Relaxed crystal structures

MgCd2Se2S (Cmc21), relaxed in HSEsol:
{"group": "Cmc2_1", "cell": {"a": 12.609, "b": 7.259, "c": 6.819}, "sites": [["Mg", "4a", 0, 0.1532, 0], ["Cd", "8b", 0.1612, 0.3269, 0.4819], ["Se", "8b", 0.1613, 0.3281, 0.8678], ["S", "4a", 0, 0.1554, 0.3584]]}

Mg8Cd15SnSe16S8 (P1), relaxed in HSEsol:
{"group": "P1", "cell": {"a": 9.989, "b": 12.648, "c": 9.995, "alpha": 90.77, "beta": 85.89, "gamma": 90.23}, "sites": [["Mg", "1a", 0.5768, 0, 0.5764], ["Mg", "1a", 0.175, -0.0009, 0.6756], ["Mg", "1a", 0.8273, 0.5089, 0.8148], ["Mg", "1a", 0.4145, 0.5087, 0.9123], ["Mg", "1a", 0.0769, 0.0004, 0.076], ["Mg", "1a", 0.6739, 0.0024, 0.176], ["Mg", "1a", 0.3274, 0.5005, 0.3241], ["Mg", "1a", 0.9292, 0.4998, 0.4207], ["Sn", "1a", 0.6885, 0.354, 0.1457], ["Cd", "1a", 0.8462, 0.1634, 0.8282], ["Cd", "1a", 0.9283, 0.1519, 0.4157], ["Cd", "1a", 0.5945, 0.3396, 0.5771], ["Cd", "1a", 0.9208, 0.836, 0.3998], ["Cd", "1a", 0.0949, 0.6624, 0.0745], ["Cd", "1a", 0.1708, 0.6673, 0.6473], ["Cd", "1a", 0.8449, 0.8419, 0.8252], ["Cd", "1a", 0.1694, 0.342, 0.6568], ["Cd", "1a", 0.3432, 0.1601, 0.328], ["Cd", "1a", 0.4222, 0.1625, 0.9026], ["Cd", "1a", 0.0994, 0.3391, 0.0774], ["Cd", "1a", 0.4234, 0.8406, 0.9036], ["Cd", "1a", 0.5959, 0.662, 0.5734], ["Cd", "1a", 0.6708, 0.6688, 0.148], ["Cd", "1a", 0.3462, 0.8394, 0.3247], ["Se", "1a", 0.4791, 0.3377, 0.3478], ["Se", "1a", 0.1566, 0.1603, 0.5276], ["Se", "1a", 0.7283, 0.1626, 0.6012], ["Se", "1a", 0.9229, 0.3285, 0.2846], ["Se", "1a", 0.7305, 0.8396, 0.5961], ["Se", "1a", 0.3974, 0.6676, 0.7605], ["Se", "1a", 0.9825, 0.6671, 0.8446], ["Se", "1a", 0.1493, 0.842, 0.5143], ["Se", "1a", 0.9749, 0.3445, 0.8526], ["Se", "1a", 0.6502, 0.1598, 0.0205], ["Se", "1a", 0.2314, 0.1613, 0.0977], ["Se", "1a", 0.3999, 0.3393, 0.7698], ["Se", "1a", 0.2298, 0.8397, 0.097], ["Se", "1a", 0.899, 0.6576, 0.2651], ["Se", "1a", 0.4805, 0.6627, 0.3445], ["Se", "1a", 0.6515, 0.8455, 0.0177], ["S", "1a", 0.8985, -0.002, 0.2573], ["S", "1a", 0.9927, 0.0031, 0.8523], ["S", "1a", 0.151, 0.5012, 0.5075], ["S", "1a", 0.2428, 0.5026, 0.0996], ["S", "1a", 0.399, -0.0001, 0.757], ["S", "1a", 0.4924, 0.0012, 0.3527], ["S", "1a", 0.6393, 0.527, -0.0226], ["S", "1a", 0.7429, 0.5011, 0.5922]]}

Mg8Cd16OSe15S8 (P1), relaxed in HSEsol:
{"group": "P1", "cell": {"a": 9.863, "b": 12.489, "c": 9.877, "alpha": 89.95, "beta": 86.39, "gamma": 89.8}, "sites": [["Mg", "1a", 0.5768, 0, 0.5764], ["Mg", "1a", 0.1731, 0.0027, 0.6718], ["Mg", "1a", 0.8148, 0.4973, 0.8284], ["Mg", "1a", 0.4196, 0.496, 0.9212], ["Mg", "1a", 0.0809, 0.0036, 0.0772], ["Mg", "1a", 0.673, 0, 0.1751], ["Mg", "1a", 0.3557, 0.4671, 0.3298], ["Mg", "1a", 0.9277, 0.4986, 0.4257], ["Cd", "1a", 0.6431, 0.3398, 0.1798], ["Cd", "1a", 0.8322, 0.1639, 0.831], ["Cd", "1a", 0.9258, 0.1603, 0.4071], ["Cd", "1a", 0.5821, 0.3402, 0.5425], ["Cd", "1a", 0.9249, 0.8381, 0.4029], ["Cd", "1a", 0.1024, 0.6539, 0.0799], ["Cd", "1a", 0.1746, 0.6545, 0.6505], ["Cd", "1a", 0.8532, 0.837, 0.8293], ["Cd", "1a", 0.1643, 0.339, 0.6594], ["Cd", "1a", 0.366, 0.1842, 0.3284], ["Cd", "1a", 0.4174, 0.1653, 0.9003], ["Cd", "1a", 0.0838, 0.3395, 0.0834], ["Cd", "1a", 0.4238, 0.8387, 0.9056], ["Cd", "1a", 0.597, 0.6613, 0.5758], ["Cd", "1a", 0.6712, 0.6603, 0.158], ["Cd", "1a", 0.3466, 0.8385, 0.3285], ["O", "1a", 0.4762, 0.3413, 0.3469], ["Se", "1a", 0.1611, 0.1647, 0.514], ["Se", "1a", 0.7236, 0.166, 0.5937], ["Se", "1a", 0.886, 0.3382, 0.275], ["Se", "1a", 0.7325, 0.8386, 0.5994], ["Se", "1a", 0.4029, 0.6605, 0.7711], ["Se", "1a", 0.9812, 0.6543, 0.8483], ["Se", "1a", 0.1533, 0.8373, 0.5232], ["Se", "1a", 0.9731, 0.3385, 0.8513], ["Se", "1a", 0.6414, 0.1659, 0.0297], ["Se", "1a", 0.2337, 0.1675, 0.1049], ["Se", "1a", 0.4046, 0.3397, 0.7555], ["Se", "1a", 0.2293, 0.837, 0.0982], ["Se", "1a", 0.9044, 0.6592, 0.2699], ["Se", "1a", 0.4756, 0.6529, 0.349], ["Se", "1a", 0.6551, 0.8382, 0.0207], ["S", "1a", 0.9002, 0.0007, 0.2562], ["S", "1a", 0.991, 0.0054, 0.8517], ["S", "1a", 0.159, 0.4939, 0.4983], ["S", "1a", 0.249, 0.4901, 0.1099], ["S", "1a", 0.398, 0.0005, 0.7579], ["S", "1a", 0.4906, 0.0059, 0.3519], ["S", "1a", 0.6406, 0.4954, 0.0159], ["S", "1a", 0.7382, 0.4946, 0.5972]]}

BaMg7Cd16Se16S8 (Pm), relaxed in HSEsol:
{"group": "Pm", "cell": {"a": 10.016, "b": 12.664, "c": 10.088, "beta": 93.35}, "sites": [["Ba", "1a", 0, 0, 0], ["Mg", "1a", 0.127, 0, 0.4213], ["Mg", "1a", 0.5219, 0, 0.5019], ["Mg", "1a", 0.6008, 0, 0.8903], ["Mg", "1b", 0.2731, 0.5, 0.749], ["Mg", "1b", 0.3706, 0.5, 0.1493], ["Mg", "1b", 0.7755, 0.5, 0.2485], ["Mg", "1b", 0.8728, 0.5, 0.6558], ["Cd", "2c", 0.0452, 0.3412, 0.9977], ["Cd", "2c", 0.1185, 0.3405, 0.4192], ["Cd", "2c", 0.2934, 0.17, 0.7462], ["Cd", "2c", 0.3837, 0.1637, 0.1794], ["Cd", "2c", 0.5379, 0.3482, 0.498], ["Cd", "2c", 0.6221, 0.3392, 0.9227], ["Cd", "2c", 0.7882, 0.1649, 0.2559], ["Cd", "2c", 0.8587, 0.1677, 0.6554], ["Se", "2c", 0.0981, 0.1673, 0.5606], ["Se", "2c", 0.2021, 0.1788, 0.9817], ["Se", "2c", 0.349, 0.3422, 0.3068], ["Se", "2c", 0.4331, 0.3435, 0.7289], ["Se", "2c", 0.608, 0.1589, 0.053], ["Se", "2c", 0.6614, 0.1685, 0.4734], ["Se", "2c", 0.8516, 0.3375, 0.8073], ["Se", "2c", 0.9283, 0.3383, 0.226], ["S", "1a", 0.3454, 0, 0.319], ["S", "1a", 0.422, 0, 0.7175], ["S", "1a", 0.8037, 0, 0.773], ["S", "1a", 0.9259, 0, 0.2772], ["S", "1b", 0.0964, 0.5, 0.5689], ["S", "1b", 0.1921, 0.5, 0.9727], ["S", "1b", 0.5976, 0.5, 0.07], ["S", "1b", 0.6975, 0.5, 0.4741]]}

PbMg7Cd16Se16S8 (Pm), relaxed in HSEsol:
{"group": "Pm", "cell": {"a": 10.007, "b": 12.629, "c": 10.056, "beta": 93.31}, "sites": [["Pb", "1a", 0, 0, 0], ["Mg", "1a", 0.114, 0, 0.4181], ["Mg", "1a", 0.5119, 0, 0.5029], ["Mg", "1a", 0.5961, 0, 0.8955], ["Mg", "1b", 0.2598, 0.5, 0.7493], ["Mg", "1b", 0.3572, 0.5, 0.1503], ["Mg", "1b", 0.7613, 0.5, 0.2494], ["Mg", "1b", 0.8586, 0.5, 0.6551], ["Cd", "2c", 0.03, 0.3404, 0.9983], ["Cd", "2c", 0.1055, 0.3402, 0.4203], ["Cd", "2c", 0.2802, 0.1664, 0.7474], ["Cd", "2c", 0.3678, 0.1625, 0.18], ["Cd", "2c", 0.5261, 0.3449, 0.4987], ["Cd", "2c", 0.6081, 0.3393, 0.9227], ["Cd", "2c", 0.7778, 0.1633, 0.2513], ["Cd", "2c", 0.8487, 0.1662, 0.6598], ["Se", "2c", 0.0861, 0.1659, 0.5604], ["Se", "2c", 0.1817, 0.1723, 0.9829], ["Se", "2c", 0.3357, 0.3414, 0.3073], ["Se", "2c", 0.4179, 0.3417, 0.7295], ["Se", "2c", 0.5914, 0.16, 0.0547], ["Se", "2c", 0.6545, 0.1666, 0.4734], ["Se", "2c", 0.8376, 0.3381, 0.8073], ["Se", "2c", 0.9152, 0.3389, 0.2273], ["S", "1a", 0.3343, 0, 0.3221], ["S", "1a", 0.4164, 0, 0.7214], ["S", "1a", 0.8032, 0, 0.7844], ["S", "1a", 0.9211, 0, 0.2611], ["S", "1b", 0.0827, 0.5, 0.5697], ["S", "1b", 0.1781, 0.5, 0.9736], ["S", "1b", 0.5837, 0.5, 0.0705], ["S", "1b", 0.6818, 0.5, 0.475]]}

Mg8Cd16TeSe16S7 (Pm), relaxed in HSEsol:
{"group": "Pm", "cell": {"a": 10.012, "b": 12.651, "c": 10.012, "beta": 93.55}, "sites": [["Mg", "1a", 0, 0, 0], ["Mg", "1a", 0.0913, 0, 0.4016], ["Mg", "1a", 0.4803, 0, 0.4787], ["Mg", "1a", 0.5908, 0, 0.9303], ["Mg", "1b", 0.2539, 0.5, 0.7524], ["Mg", "1b", 0.3533, 0.5, 0.1542], ["Mg", "1b", 0.7535, 0.5, 0.2511], ["Mg", "1b", 0.8501, 0.5, 0.6544], ["Cd", "2c", 0.0036, 0.3412, 0.9836], ["Cd", "2c", 0.084, 0.3421, 0.4056], ["Cd", "2c", 0.2558, 0.161, 0.7309], ["Cd", "2c", 0.322, 0.1641, 0.1528], ["Cd", "2c", 0.5043, 0.3393, 0.4827], ["Cd", "2c", 0.5815, 0.339, 0.9058], ["Cd", "2c", 0.753, 0.1637, 0.2362], ["Cd", "2c", 0.8427, 0.1725, 0.6566], ["Te", "1a", 0.6794, 0, 0.6783], ["Se", "2c", 0.0297, 0.1637, 0.8518], ["Se", "2c", 0.1949, 0.3427, 0.1758], ["Se", "2c", 0.2755, 0.3392, 0.5983], ["Se", "2c", 0.4424, 0.164, 0.9281], ["Se", "2c", 0.5186, 0.1653, 0.3408], ["Se", "2c", 0.6951, 0.342, 0.6762], ["Se", "2c", 0.774, 0.3389, 0.0974], ["Se", "2c", 0.9484, 0.1662, 0.4237], ["S", "1a", 0.1802, 0, 0.179], ["S", "1a", 0.2671, 0, 0.5822], ["S", "1a", 0.7796, 0, 0.0947], ["S", "1b", 0.0282, 0.5, 0.8334], ["S", "1b", 0.4342, 0.5, 0.9292], ["S", "1b", 0.5293, 0.5, 0.335], ["S", "1b", 0.9327, 0.5, 0.4298]]}

Mg8HgCd15Se16S8 (P1), relaxed in HSEsol:
{"group": "P1", "cell": {"a": 9.961, "b": 12.599, "c": 9.961, "alpha": 89.99, "beta": 86.46, "gamma": 90}, "sites": [["Mg", "1a", 0.5768, 0, 0.5764], ["Mg", "1a", 0.1736, -0.0002, 0.6731], ["Mg", "1a", 0.8272, 0.5, 0.8264], ["Mg", "1a", 0.4236, 0.4999, 0.9234], ["Mg", "1a", 0.0768, 0, 0.0763], ["Mg", "1a", 0.6736, 0.0002, 0.1735], ["Mg", "1a", 0.3265, 0.5005, 0.3262], ["Mg", "1a", 0.9232, 0.5004, 0.4231], ["Hg", "1a", 0.6721, 0.3385, 0.1547], ["Cd", "1a", 0.8466, 0.1612, 0.8267], ["Cd", "1a", 0.9225, 0.1609, 0.404], ["Cd", "1a", 0.5961, 0.339, 0.5779], ["Cd", "1a", 0.9226, 0.8391, 0.4042], ["Cd", "1a", 0.0959, 0.6612, 0.0772], ["Cd", "1a", 0.1727, 0.6611, 0.654], ["Cd", "1a", 0.8458, 0.839, 0.8274], ["Cd", "1a", 0.1728, 0.3392, 0.6536], ["Cd", "1a", 0.3454, 0.1607, 0.3274], ["Cd", "1a", 0.4222, 0.161, 0.9038], ["Cd", "1a", 0.0962, 0.3389, 0.0767], ["Cd", "1a", 0.4226, 0.839, 0.9041], ["Cd", "1a", 0.5958, 0.661, 0.5775], ["Cd", "1a", 0.6726, 0.6615, 0.1542], ["Cd", "1a", 0.3459, 0.839, 0.3273], ["Se", "1a", 0.479, 0.3386, 0.3492], ["Se", "1a", 0.1521, 0.1613, 0.5197], ["Se", "1a", 0.7305, 0.1613, 0.5975], ["Se", "1a", 0.9034, 0.3387, 0.2696], ["Se", "1a", 0.7304, 0.8387, 0.5977], ["Se", "1a", 0.4023, 0.6613, 0.7696], ["Se", "1a", 0.9805, 0.6615, 0.8475], ["Se", "1a", 0.1523, 0.8387, 0.5194], ["Se", "1a", 0.9809, 0.3387, 0.8472], ["Se", "1a", 0.6524, 0.1607, 0.0183], ["Se", "1a", 0.2305, 0.1613, 0.0976], ["Se", "1a", 0.4022, 0.3387, 0.7696], ["Se", "1a", 0.2305, 0.8387, 0.0976], ["Se", "1a", 0.9023, 0.6616, 0.2694], ["Se", "1a", 0.4806, 0.6615, 0.3477], ["Se", "1a", 0.6523, 0.8391, 0.0195], ["S", "1a", 0.8988, 0, 0.2563], ["S", "1a", 0.9937, -0.0001, 0.8511], ["S", "1a", 0.1485, 0.5003, 0.5062], ["S", "1a", 0.2435, 0.5001, 0.1011], ["S", "1a", 0.3987, -0.0001, 0.7562], ["S", "1a", 0.4935, 0, 0.3513], ["S", "1a", 0.6489, 0.5011, 0.0059], ["S", "1a", 0.7436, 0.5001, 0.6013]]}

Mg7Cd16ZnSe16S8 (Pm), relaxed in HSEsol:
{"group": "Pm", "cell": {"a": 9.935, "b": 12.577, "c": 9.938, "beta": 93.6}, "sites": [["Mg", "1a", 0, 0, 0], ["Mg", "1a", 0.0969, 0, 0.4027], ["Mg", "1a", 0.4992, 0, 0.4999], ["Mg", "1a", 0.5971, 0, 0.9034], ["Mg", "1b", 0.246, 0.5, 0.7497], ["Mg", "1b", 0.347, 0.5, 0.1547], ["Mg", "1b", 0.7519, 0.5, 0.2541], ["Cd", "2c", 0.0173, 0.3401, 0.9967], ["Cd", "2c", 0.0942, 0.3399, 0.4238], ["Cd", "2c", 0.2692, 0.1613, 0.7498], ["Cd", "2c", 0.3459, 0.1627, 0.1728], ["Cd", "2c", 0.5214, 0.3403, 0.5016], ["Cd", "2c", 0.597, 0.3412, 0.9213], ["Cd", "2c", 0.7684, 0.1612, 0.2489], ["Cd", "2c", 0.846, 0.1624, 0.672], ["Zn", "1b", 0.8466, 0.5, 0.6543], ["Se", "2c", 0.0758, 0.1613, 0.5568], ["Se", "2c", 0.1526, 0.1622, 0.9791], ["Se", "2c", 0.3258, 0.3396, 0.3099], ["Se", "2c", 0.4023, 0.3398, 0.7293], ["Se", "2c", 0.5755, 0.1627, 0.0553], ["Se", "2c", 0.653, 0.1614, 0.4787], ["Se", "2c", 0.8255, 0.3439, 0.8013], ["Se", "2c", 0.9038, 0.3385, 0.2278], ["S", "1a", 0.3221, 0, 0.3184], ["S", "1a", 0.4164, 0, 0.7254], ["S", "1a", 0.8221, 0, 0.819], ["S", "1a", 0.916, 0, 0.225], ["S", "1b", 0.0627, 0.5, 0.5729], ["S", "1b", 0.1672, 0.5, 0.9762], ["S", "1b", 0.5733, 0.5, 0.0731], ["S", "1b", 0.6735, 0.5, 0.4826]]}

CaMg7Cd16Se16S8 (Pm), relaxed in HSEsol:
{"group": "Pm", "cell": {"a": 9.997, "b": 12.637, "c": 10.017, "beta": 93.56}, "sites": [["Ca", "1a", 0, 0, 0], ["Mg", "1a", 0.1036, 0, 0.4117], ["Mg", "1a", 0.5027, 0, 0.4994], ["Mg", "1a", 0.593, 0, 0.8978], ["Mg", "1b", 0.2546, 0.5, 0.7491], ["Mg", "1b", 0.3517, 0.5, 0.1518], ["Mg", "1b", 0.7559, 0.5, 0.249], ["Mg", "1b", 0.8525, 0.5, 0.6541], ["Cd", "2c", 0.0242, 0.3411, 0.9982], ["Cd", "2c", 0.0999, 0.3396, 0.4208], ["Cd", "2c", 0.2752, 0.1654, 0.7465], ["Cd", "2c", 0.3568, 0.163, 0.1754], ["Cd", "2c", 0.5224, 0.3429, 0.4983], ["Cd", "2c", 0.6015, 0.3392, 0.9224], ["Cd", "2c", 0.7712, 0.1629, 0.2519], ["Cd", "2c", 0.8455, 0.1638, 0.6653], ["Se", "2c", 0.0794, 0.1641, 0.5586], ["Se", "2c", 0.1706, 0.1717, 0.9787], ["Se", "2c", 0.3299, 0.3404, 0.3073], ["Se", "2c", 0.4114, 0.3412, 0.728], ["Se", "2c", 0.5832, 0.1607, 0.0552], ["Se", "2c", 0.6514, 0.164, 0.4765], ["Se", "2c", 0.8307, 0.3385, 0.8068], ["Se", "2c", 0.9086, 0.3385, 0.2273], ["S", "1a", 0.3252, 0, 0.3183], ["S", "1a", 0.414, 0, 0.7212], ["S", "1a", 0.8095, 0, 0.8015], ["S", "1a", 0.9151, 0, 0.2468], ["S", "1b", 0.0767, 0.5, 0.5693], ["S", "1b", 0.1727, 0.5, 0.9737], ["S", "1b", 0.5773, 0.5, 0.07], ["S", "1b", 0.6748, 0.5, 0.4741]]}

Mg8Cd15BeSe16S8 (P1), relaxed in HSEsol:
{"group": "P1", "cell": {"a": 9.898, "b": 12.498, "c": 9.887, "alpha": 89.85, "beta": 86.52, "gamma": 89.96}, "sites": [["Mg", "1a", 0.5768, 0, 0.5764], ["Mg", "1a", 0.1742, 0.0033, 0.6721], ["Mg", "1a", 0.8233, 0.493, 0.8333], ["Mg", "1a", 0.4287, 0.4907, 0.927], ["Mg", "1a", 0.0784, -0.0003, 0.0745], ["Mg", "1a", 0.6746, 0.004, 0.1707], ["Mg", "1a", 0.3343, 0.4946, 0.3212], ["Mg", "1a", 0.921, 0.4955, 0.4177], ["Be", "1a", 0.6716, 0.3393, 0.1528], ["Cd", "1a", 0.8404, 0.1635, 0.8355], ["Cd", "1a", 0.9188, 0.165, 0.3971], ["Cd", "1a", 0.6014, 0.3374, 0.5639], ["Cd", "1a", 0.9242, 0.8389, 0.4054], ["Cd", "1a", 0.0977, 0.6587, 0.0754], ["Cd", "1a", 0.1736, 0.654, 0.6537], ["Cd", "1a", 0.8469, 0.8373, 0.8275], ["Cd", "1a", 0.1751, 0.3363, 0.6497], ["Cd", "1a", 0.3541, 0.165, 0.3207], ["Cd", "1a", 0.4292, 0.1662, 0.907], ["Cd", "1a", 0.0848, 0.3379, 0.0807], ["Cd", "1a", 0.4245, 0.8376, 0.9023], ["Cd", "1a", 0.5961, 0.6582, 0.5783], ["Cd", "1a", 0.6738, 0.6525, 0.1544], ["Cd", "1a", 0.3451, 0.8386, 0.3279], ["Se", "1a", 0.5047, 0.3383, 0.3222], ["Se", "1a", 0.1537, 0.1619, 0.5085], ["Se", "1a", 0.7335, 0.1596, 0.5992], ["Se", "1a", 0.8726, 0.3393, 0.2552], ["Se", "1a", 0.7295, 0.8373, 0.5977], ["Se", "1a", 0.4043, 0.6557, 0.7741], ["Se", "1a", 0.9779, 0.6565, 0.8468], ["Se", "1a", 0.1541, 0.8367, 0.524], ["Se", "1a", 0.9849, 0.337, 0.8432], ["Se", "1a", 0.6545, 0.182, 0.0367], ["Se", "1a", 0.2296, 0.1632, 0.0952], ["Se", "1a", 0.4083, 0.3382, 0.7588], ["Se", "1a", 0.2312, 0.8373, 0.0963], ["Se", "1a", 0.9043, 0.6608, 0.2691], ["Se", "1a", 0.4804, 0.6597, 0.3476], ["Se", "1a", 0.6536, 0.836, 0.022], ["S", "1a", 0.8998, -0.0004, 0.2546], ["S", "1a", 0.9914, 0.0013, 0.85], ["S", "1a", 0.1503, 0.4957, 0.4975], ["S", "1a", 0.2424, 0.495, 0.0997], ["S", "1a", 0.4003, 0.0032, 0.7595], ["S", "1a", 0.4947, -0.0003, 0.3499], ["S", "1a", 0.6521, 0.4762, 0.0254], ["S", "1a", 0.7468, 0.498, 0.6034]]}
